Relaxed structures from a DFT study of anatase TiO2 with 2 Hf for Ti in 8 formula units; one quasi-random cell, stress-free

They can include metastable forms, forms that only their symmetry keeps from distorting, and reference structures, such as a clean host or a free molecule. Many lattices were held, and may come from another functional. Learned potentials proposed many of the starting structures, and made any amorphous part.

A crystal, started in the anatase structure (HfTi3O8), relaxed in PBEsol with the lattice free:
{"group": "P-1", "cell": {"a": 5.402, "b": 5.402, "c": 9.848, "alpha": 89.9, "beta": 89.97, "gamma": 89.92}, "sites": [["Hf", "2i", 0.1273, 0.1271, 0.8686], ["O", "2i", 0.125, 0.1246, 0.656], ["O", "2i", 0.1267, 0.6229, 0.5807], ["O", "2i", 0.1331, 0.1337, 0.0826], ["O", "2i", 0.1336, 0.6168, 0.1802], ["O", "2i", 0.3755, 0.3752, 0.3395], ["O", "2i", 0.3765, 0.8736, 0.4193], ["O", "2i", 0.3831, 0.866, 0.8198], ["O", "2i", 0.3842, 0.3832, 0.9211], ["Ti", "2i", 0.1301, 0.6206, 0.3818], ["Ti", "2i", 0.3752, 0.8737, 0.618], ["Ti", "2i", 0.3774, 0.3774, 0.1311]]}

A crystal, started in the anatase structure (HfTi3O8), relaxed in r2SCAN+rVV10 with the lattice free:
{"group": "C2/m", "cell": {"a": 7.654, "b": 7.644, "c": 9.818, "beta": 90.1}, "sites": [["Hf", "4i", 0.1272, 0.5, 0.1313], ["O", "4i", 0.1164, 0, 0.9204], ["O", "4i", 0.1246, 0.5, 0.3444], ["O", "4i", 0.1247, 0, 0.3398], ["O", "4i", 0.1333, 0.5, 0.9168], ["O", "8j", 0.1247, 0.2417, 0.1794], ["O", "8j", 0.1252, 0.2482, 0.5811], ["Ti", "4i", 0.1226, 0, 0.131], ["Ti", "8j", 0.1245, 0.2473, 0.3817]]}

A crystal, started in the anatase structure (HfTi3O8), relaxed in LDA with the lattice free:
{"group": "C2/m", "cell": {"a": 7.589, "b": 7.579, "c": 9.765, "beta": 90.1}, "sites": [["Hf", "4i", 0.1272, 0.5, 0.1316], ["O", "4i", 0.1163, 0, 0.9213], ["O", "4i", 0.1247, 0, 0.3399], ["O", "4i", 0.1249, 0.5, 0.3447], ["O", "4i", 0.1335, 0.5, 0.9171], ["O", "8j", 0.1246, 0.2414, 0.1803], ["O", "8j", 0.1252, 0.2483, 0.5811], ["Ti", "4i", 0.1227, 0, 0.1312], ["Ti", "8j", 0.1246, 0.2472, 0.382]]}
